Relaxed structures from a DFT study of C on Ga's site at the As core of the 90° Shockley partial in GaAs (F-43m)

They can include metastable forms and reference structures, such as a clean host or a free molecule. Learned potentials proposed many of the starting structures, and made any amorphous part.

The defect in the dipole's cell (As288CGa287, charge -2, net moment 1 μB), relaxed in r2SCAN:
576
Lattice="19.6274 -19.6999 0.0151 21.968 19.6999 -0.0305 0 0 16.0337" pbc="T T T"
As 20.443 -16.829 0.047
Ga 22.726 -16.001 0.035
As 15.684 -13.539 0.032
As 22.626 -13.542 0.02
Ga 18.002 -12.714 0.027
Ga 24.904 -12.686 0.007
As 10.984 -10.265 0.031
As 17.977 -10.249 0.015
Ga 13.316 -9.422 0.009
Ga 20.296 -9.432 0.006
Ga 8.597 -6.123 0.028
Ga 15.704 -6.136 0.005
As 8.506 -3.664 0.031
As 15.825 -3.676 -0.002
As 36.206 -3.745 0.016
Ga 3.818 -2.876 0.04
Ga 18.182 -2.86 -0.003
As 18.522 -0.415 -0.003
As 38.215 -0.428 0.024
Ga 35.867 0.341 0.046
As 35.447 2.809 0.03
As 21.138 2.878 -0.011
As 14.36 3.016 -0.009
Ga 30.617 3.571 0.016
Ga 37.752 3.694 0.024
Ga 16.642 3.767 -0.007
As 30.612 6.073 0.002
As 16.707 6.202 -0.005
As 23.584 6.159 -0.01
Ga 32.948 6.937 0.009
Ga 19.002 7.008 -0.008
Ga 25.924 6.957 -0.009
As 25.95 9.422 -0.002
As 19.015 9.454 0
Ga 14.416 10.239 -0.009
Ga 28.279 10.247 0.007
Ga 21.319 10.267 -0.003
As 14.326 12.667 -0.015
As 21.274 12.718 0.008
As 28.247 12.715 0.003
Ga 23.582 13.536 0.005
As 23.483 15.989 0.01
Ga 18.842 16.814 0.01
Ga 31.82 -3.003 0.098
As 3.493 -0.421 0.118
Ga 1.164 0.413 0.085
Ga 7.916 0.395 0.071
Ga 13.884 0.633 0.271
As 32.292 -0.656 0.429
Ga 11.645 0.617 1.309
As 30.591 -7.064 1.933
As 12.241 -3.567 1.86
As 28.73 -0.48 1.89
Ga 24.323 0.419 1.922
As 10.972 2.94 1.899
Ga 8.701 7.012 1.945
Ga 19.281 -15.996 2.047
As 19.171 -13.538 2.031
As 26.047 -13.509 1.994
Ga 14.473 -12.756 2.036
Ga 21.472 -12.721 2.021
As 14.471 -10.266 2.021
As 21.438 -10.263 2.011
As 28.305 -10.258 1.982
Ga 30.608 -9.481 1.979
Ga 9.823 -9.4 2.036
Ga 16.804 -9.434 2.021
Ga 23.736 -9.436 2.006
As 16.852 -6.962 2.018
As 23.766 -6.985 1.998
As 9.833 -6.904 2.026
Ga 19.192 -6.15 2.001
Ga 26.064 -6.168 1.995
Ga 12.183 -6.053 1.953
As 5.031 -3.68 2.05
As 19.301 -3.689 2.009
As 26.152 -3.72 1.977
Ga 21.635 -2.856 1.989
Ga 28.456 -2.927 1.977
Ga 35.103 -2.901 2.033
Ga 14.68 -2.799 1.984
As 34.655 -0.512 1.974
As 21.962 -0.409 1.976
Ga 17.493 0.423 2.028
Ga 39.285 0.411 2.037
As 4.245 2.866 2.023
As 17.712 2.883 2
As 24.642 2.864 1.97
Ga 34.174 3.539 2.03
Ga 27.033 3.628 1.966
Ga 6.494 3.75 1.973
Ga 20.018 3.71 1.998
Ga 13.204 3.855 1.957
As 27.101 6.109 1.983
As 34.108 6.055 2.011
As 20.122 6.167 2
As 13.254 6.282 1.975
Ga 29.451 6.921 2.015
Ga 15.565 7.011 1.993
Ga 22.438 6.986 1.998
As 15.562 9.445 1.998
As 22.467 9.444 2.006
As 29.469 9.415 2.007
Ga 17.853 10.273 1.999
Ga 24.789 10.258 2.005
As 17.782 12.716 1.996
As 24.757 12.721 2.013
Ga 20.084 13.534 2.001
Ga 27.079 13.557 2.015
As 19.996 15.982 2.014
Ga 22.28 16.811 2.009
As 21.981 19.269 2.024
As 16.983 -16.828 2.052
Ga 32.873 -6.258 2.058
As 32.864 -3.843 2.118
Ga 7.35 -2.799 2.081
As 15.204 -0.385 2.063
Ga 4.673 0.417 2.102
As 31.718 2.736 2.068
As 7.054 -0.341 2.223
Ga 31.034 0.334 2.22
As 11.755 -0.356 3.636
Ga 11.191 -2.749 3.921
Ga 27.662 0.365 3.904
Ga 9.859 3.805 3.93
As 9.847 6.236 3.939
Ga 22.728 -16.005 4.042
As 22.617 -13.551 4.026
As 15.683 -13.547 4.038
Ga 17.998 -12.722 4.033
Ga 24.904 -12.728 4.012
As 10.988 -10.269 4.035
As 17.972 -10.259 4.023
As 24.861 -10.281 4.006
Ga 27.153 -9.479 3.989
Ga 13.31 -9.393 4.017
Ga 20.288 -9.442 4.016
As 20.327 -6.984 4.009
As 27.156 -7.049 3.988
As 13.335 -6.9 3.992
Ga 29.459 -6.316 3.981
Ga 22.634 -6.152 4
Ga 15.693 -6.107 4.026
Ga 8.677 -6.012 4.038
As 29.465 -3.913 3.955
As 22.747 -3.699 3.99
As 36.208 -3.731 4.05
As 15.777 -3.638 4.032
As 8.704 -3.501 4.045
Ga 3.783 -2.886 4.041
Ga 25.058 -2.873 3.976
Ga 18.158 -2.845 4.014
As 3.451 -0.429 4.045
As 25.342 -0.427 3.963
As 38.178 -0.427 4.032
Ga 1.125 0.408 4.045
Ga 14.047 0.422 4.046
Ga 20.861 0.423 4.013
Ga 35.809 0.373 3.985
As 28.161 2.799 3.999
As 35.437 2.832 4.033
As 14.274 2.906 3.954
As 21.155 2.874 3.993
As 7.579 2.996 4.001
Ga 16.574 3.706 3.995
Ga 23.496 3.695 3.983
Ga 37.75 3.689 4.018
As 30.604 6.08 4.044
As 16.667 6.163 4.001
As 23.601 6.157 3.992
Ga 32.951 6.931 4.017
Ga 12.131 7.042 3.993
Ga 18.97 6.987 4.001
Ga 25.943 6.96 3.991
As 18.987 9.441 4.007
As 25.976 9.436 4
As 12.118 9.467 3.993
Ga 14.428 10.225 4.014
Ga 21.295 10.26 4.007
Ga 28.309 10.282 4.008
As 14.392 12.645 4.036
As 21.238 12.712 4.014
As 28.31 12.77 4.008
Ga 16.658 13.529 4.022
Ga 23.552 13.527 4.011
As 23.453 15.981 4.016
Ga 18.842 16.821 4.022
As 20.439 -16.832 4.051
Ga 31.695 -3.037 4.112
As 18.513 -0.4 4.07
Ga 30.592 3.586 4.068
Ga 8.084 0.608 4.306
As 31.195 -0.639 4.496
Ga 10.319 0.605 5.338
As 28.921 -0.632 5.739
Ga 28.419 -3.015 5.932
As 10.947 2.932 5.911
As 19.162 -13.544 6.042
As 26.043 -13.509 6.028
Ga 14.51 -12.712 6.041
Ga 21.466 -12.728 6.032
As 21.43 -10.27 6.023
As 28.305 -10.264 5.99
As 14.49 -10.238 6.02
Ga 30.599 -9.461 6.018
Ga 9.824 -9.407 6.04
Ga 16.819 -9.425 6.028
Ga 23.728 -9.446 6.006
As 16.867 -6.962 6.021
As 23.755 -6.996 6.005
As 9.833 -6.911 6.039
Ga 19.203 -6.15 6.023
Ga 26.053 -6.193 5.983
Ga 12.18 -6.056 6.015
As 26.119 -3.752 5.981
As 5.004 -3.709 6.032
As 19.312 -3.694 6.007
As 12.229 -3.565 6.011
Ga 21.646 -2.864 6.001
Ga 35.049 -2.877 6.042
Ga 7.308 -2.818 6.028
As 21.97 -0.417 6.008
As 34.785 -0.426 6.032
Ga 24.291 0.428 5.983
Ga 39.278 0.411 6.048
As 4.237 2.87 6.034
As 17.691 2.877 6.001
As 24.626 2.871 5.995
Ga 6.498 3.75 6.029
Ga 20.012 3.696 5.993
Ga 27.001 3.66 5.989
Ga 13.226 3.753 5.976
As 27.09 6.13 6.006
As 34.16 6.141 6.026
As 13.241 6.211 6
As 20.118 6.157 5.998
Ga 29.439 6.945 6.032
Ga 8.704 7.001 5.958
Ga 15.545 6.991 6.01
Ga 22.437 6.975 5.995
As 15.552 9.432 6.028
As 22.464 9.433 6.003
As 29.464 9.43 6.02
Ga 24.787 10.244 6.003
Ga 17.846 10.265 6.017
As 17.78 12.709 6.04
As 24.746 12.705 6.006
Ga 20.081 13.539 6.027
Ga 27.065 13.535 6.004
As 19.997 15.99 6.03
Ga 22.283 16.82 6.025
As 22.006 19.281 6.038
As 16.964 -16.83 6.063
Ga 19.268 -16.005 6.054
As 30.58 -7.045 6.057
Ga 32.876 -6.262 6.054
As 32.845 -3.85 6.079
Ga 14.636 -2.772 6.056
As 6.762 -0.406 6.107
Ga 4.481 0.405 6.078
Ga 17.316 0.431 6.065
As 31.907 2.827 6.075
Ga 34.248 3.669 6.05
As 14.923 -0.317 6.194
Ga 32.445 0.417 6.266
As 10.206 -0.388 7.643
Ga 10.815 -2.777 7.92
As 25.476 -0.425 7.928
Ga 27.893 0.343 7.856
Ga 9.876 3.776 7.929
Ga 22.722 -16.004 8.048
As 22.622 -13.546 8.036
Ga 18 -12.716 8.049
Ga 24.899 -12.692 8.019
As 10.985 -10.267 8.05
As 24.864 -10.252 8.014
As 17.977 -10.25 8.038
Ga 27.161 -9.463 7.989
Ga 13.316 -9.423 8.028
Ga 20.296 -9.432 8.032
As 20.356 -6.972 8.037
As 27.164 -7.029 7.99
As 13.358 -6.946 8
Ga 8.598 -6.124 8.043
Ga 15.705 -6.136 8.023
Ga 22.685 -6.149 8.035
As 29.49 -3.821 7.969
As 8.507 -3.665 8.046
As 15.826 -3.677 8.013
As 22.762 -3.691 8.011
Ga 18.183 -2.861 8.014
Ga 25.077 -2.857 7.982
As 18.523 -0.416 8.01
Ga 20.844 0.427 7.991
As 28.199 2.8 7.971
As 7.635 2.881 8.01
As 21.139 2.876 8.002
As 14.359 3.016 8.001
Ga 23.478 3.701 7.996
Ga 37.742 3.69 8.044
Ga 16.641 3.766 8.007
As 30.611 6.075 8.031
As 9.842 6.213 7.958
As 16.708 6.202 8.008
As 23.585 6.158 8.005
Ga 32.95 6.933 8.034
Ga 12.119 7.043 8.01
Ga 19.002 7.008 8.005
Ga 25.924 6.956 8.01
As 25.951 9.422 8.014
As 12.097 9.495 8.037
As 19.015 9.454 8.012
Ga 14.411 10.246 8.035
Ga 28.279 10.246 8.024
Ga 21.318 10.269 8.01
As 21.272 12.719 8.016
As 28.248 12.714 8.017
Ga 16.613 13.54 8.048
Ga 23.58 13.537 8.015
As 23.48 15.99 8.021
Ga 18.823 16.82 8.031
As 20.438 -16.832 8.059
As 15.682 -13.541 8.052
Ga 29.437 -6.225 8.086
As 36.18 -3.721 8.053
Ga 31.756 -2.995 8.073
Ga 3.816 -2.875 8.053
As 3.482 -0.421 8.127
As 38.174 -0.426 8.054
Ga 35.803 0.326 8.134
Ga 1.148 0.41 8.085
Ga 7.917 0.396 8.087
As 35.438 2.807 8.051
Ga 30.612 3.576 8.058
As 14.316 12.675 8.094
Ga 13.883 0.632 8.283
As 32.2 -0.679 8.362
Ga 11.645 0.614 9.324
As 12.24 -3.569 9.876
As 28.742 -0.558 9.943
Ga 24.311 0.419 9.939
As 10.973 2.937 9.915
As 19.179 -13.533 10.049
As 26.048 -13.504 10.009
Ga 21.481 -12.714 10.04
As 14.47 -10.268 10.04
As 21.453 -10.255 10.034
As 28.303 -10.267 9.988
Ga 16.802 -9.434 10.041
Ga 23.755 -9.427 10.027
As 16.846 -6.962 10.041
As 9.83 -6.905 10.043
Ga 26.161 -6.154 10.02
Ga 12.179 -6.054 9.969
Ga 19.184 -6.149 10.029
As 19.298 -3.687 10.029
As 26.144 -3.718 10
Ga 28.467 -3.032 9.999
Ga 21.633 -2.851 10.008
Ga 14.679 -2.803 9.997
As 21.951 -0.405 9.996
Ga 17.491 0.421 10.04
Ga 39.296 0.412 10.045
As 4.245 2.87 10.037
As 17.714 2.879 10.012
As 24.638 2.865 9.99
Ga 27.027 3.633 9.994
Ga 20.018 3.708 10.01
Ga 6.494 3.751 9.99
Ga 13.212 3.833 9.979
As 34.108 6.045 10.035
As 27.097 6.113 10.007
As 20.125 6.165 10.011
As 13.271 6.254 10.006
Ga 29.449 6.921 10.04
Ga 8.706 7 9.96
Ga 15.576 7.003 10.014
Ga 22.44 6.987 10.011
As 15.578 9.436 10.02
As 22.471 9.444 10.017
As 29.467 9.415 10.028
Ga 17.867 10.268 10.018
Ga 24.791 10.262 10.018
As 17.814 12.712 10.02
As 24.76 12.723 10.023
Ga 20.107 13.538 10.019
Ga 27.08 13.559 10.027
As 20.002 15.983 10.024
Ga 22.284 16.815 10.022
As 21.991 19.274 10.037
As 16.986 -16.826 10.069
Ga 19.283 -15.992 10.062
Ga 14.47 -12.759 10.056
Ga 9.822 -9.401 10.054
Ga 30.572 -9.435 10.083
As 23.839 -6.979 10.052
As 32.857 -3.799 10.104
As 5.031 -3.678 10.063
Ga 7.349 -2.798 10.095
Ga 35.099 -2.817 10.068
As 15.204 -0.39 10.073
As 34.621 -0.441 10.117
Ga 4.67 0.419 10.112
As 31.726 2.703 10.092
Ga 34.183 3.522 10.063
Ga 32.822 -6.204 10.156
As 7.051 -0.341 10.236
Ga 31.052 0.286 10.222
As 30.448 -6.958 10.287
As 11.756 -0.359 11.653
Ga 11.189 -2.751 11.937
Ga 27.645 0.344 11.898
Ga 9.861 3.798 11.946
As 22.647 -13.519 12.043
Ga 18.006 -12.715 12.05
Ga 24.941 -12.682 12.028
As 17.979 -10.253 12.041
As 24.927 -10.211 12.023
Ga 13.305 -9.395 12.034
Ga 20.295 -9.436 12.033
Ga 27.251 -9.425 12.006
As 20.341 -6.979 12.027
As 13.326 -6.902 12.009
As 27.488 -6.934 12.005
C 29.463 -6.274 12.004
Ga 15.682 -6.107 12.042
Ga 22.654 -6.149 12.018
As 29.478 -4.207 11.995
As 22.744 -3.696 12.01
As 36.229 -3.728 12.044
As 15.772 -3.637 12.049
Ga 25.053 -2.872 11.998
Ga 18.152 -2.842 12.03
As 25.326 -0.428 11.981
Ga 20.85 0.428 12.029
Ga 35.933 0.362 11.972
As 28.16 2.778 12.015
As 14.283 2.884 11.97
As 21.15 2.878 12.01
As 7.578 2.996 12.017
Ga 16.58 3.696 12.011
Ga 23.49 3.699 11.998
Ga 37.759 3.697 12.037
As 9.85 6.23 11.956
As 16.681 6.151 12.016
As 23.598 6.161 12.009
Ga 32.949 6.924 12.034
Ga 12.14 7.013 12.011
Ga 18.981 6.979 12.015
Ga 25.937 6.97 12.007
As 12.142 9.44 12.01
As 19.004 9.432 12.019
As 25.973 9.444 12.017
Ga 14.446 10.224 12.029
Ga 21.308 10.258 12.022
Ga 28.307 10.286 12.025
As 14.428 12.648 12.044
As 21.261 12.711 12.027
As 28.308 12.774 12.025
Ga 16.695 13.537 12.034
Ga 23.567 13.529 12.026
As 23.459 15.983 12.029
Ga 18.867 16.822 12.039
As 20.453 -16.816 12.066
Ga 22.743 -15.983 12.058
As 15.692 -13.54 12.055
As 10.984 -10.274 12.053
Ga 8.675 -6.011 12.054
As 8.702 -3.501 12.061
Ga 31.694 -3.138 12.13
Ga 3.787 -2.884 12.055
As 3.46 -0.426 12.059
As 18.505 -0.398 12.087
As 38.269 -0.425 12.078
Ga 1.141 0.421 12.055
Ga 14.051 0.406 12.062
As 35.463 2.82 12.061
Ga 30.596 3.561 12.081
As 30.605 6.064 12.062
Ga 8.081 0.606 12.321
As 31.199 -0.728 12.524
Ga 10.317 0.601 13.354
As 30.446 -6.942 13.748
As 28.906 -0.716 13.694
Ga 28.44 -3.113 13.949
As 10.947 2.927 13.928
As 26.046 -13.503 14.047
Ga 21.479 -12.717 14.047
As 21.448 -10.258 14.035
As 28.306 -10.271 14.019
As 14.487 -10.241 14.036
Ga 16.816 -9.425 14.042
Ga 23.75 -9.433 14.021
Ga 30.568 -9.42 13.952
As 16.858 -6.962 14.032
As 23.831 -6.987 13.987
Ga 26.155 -6.176 13.992
Ga 32.839 -6.239 13.988
Ga 12.175 -6.056 14.033
Ga 19.192 -6.149 14.029
As 19.306 -3.693 14.022
As 26.118 -3.747 14.003
As 12.227 -3.565 14.029
Ga 21.638 -2.858 14.016
Ga 35.099 -2.884 14.041
Ga 7.308 -2.818 14.045
As 21.958 -0.413 14.022
As 34.86 -0.434 14.006
Ga 24.275 0.433 13.996
As 17.692 2.875 14.022
As 24.62 2.875 14.009
Ga 13.233 3.727 13.987
Ga 20.012 3.696 14.013
Ga 26.995 3.666 13.991
Ga 6.498 3.753 14.045
As 27.086 6.135 14.016
As 34.156 6.131 14.042
As 13.259 6.179 14.003
As 20.12 6.157 14.019
Ga 29.437 6.944 14.042
Ga 8.71 6.989 13.977
Ga 15.557 6.979 14.02
Ga 22.438 6.976 14.014
As 15.571 9.42 14.034
As 22.467 9.434 14.023
As 29.462 9.43 14.034
Ga 24.787 10.247 14.023
Ga 17.865 10.253 14.025
As 17.821 12.697 14.034
As 24.749 12.707 14.027
Ga 20.112 13.536 14.039
Ga 27.067 13.537 14.024
As 20.016 15.985 14.045
Ga 22.298 16.822 14.043
As 16.981 -16.824 14.081
Ga 19.281 -15.995 14.073
As 19.175 -13.535 14.057
Ga 14.507 -12.716 14.054
Ga 9.822 -9.406 14.055
As 9.829 -6.91 14.056
As 32.881 -3.836 14.108
As 5.004 -3.707 14.05
Ga 14.634 -2.773 14.076
As 6.762 -0.405 14.125
Ga 4.483 0.409 14.096
Ga 17.314 0.43 14.086
Ga 39.347 0.424 14.075
As 31.918 2.774 14.08
As 4.238 2.875 14.051
Ga 34.255 3.655 14.055
As 22.054 19.287 14.063
As 14.922 -0.32 14.215
Ga 32.53 0.358 14.262
As 10.206 -0.387 15.662
Ga 27.878 0.347 15.826
Ga 29.455 -6.198 15.947
Ga 10.815 -2.776 15.939
As 25.468 -0.427 15.929
Ga 9.876 3.775 15.946
As 24.872 -10.244 16.032
Ga 27.17 -9.451 16.02
As 20.355 -6.972 16.025
As 27.18 -7.012 16.026
As 13.357 -6.945 16.016
Ga 22.684 -6.149 16.006
As 29.527 -3.781 16.012
As 22.758 -3.692 16.017
Ga 25.072 -2.859 16.01
Ga 20.843 0.429 16.013
As 28.2 2.801 15.956
As 7.634 2.88 16.026
Ga 23.477 3.702 16.014
As 9.842 6.211 15.978
Ga 12.12 7.039 15.975
As 12.101 9.49 15.96
Ga 16.628 13.518 16.008
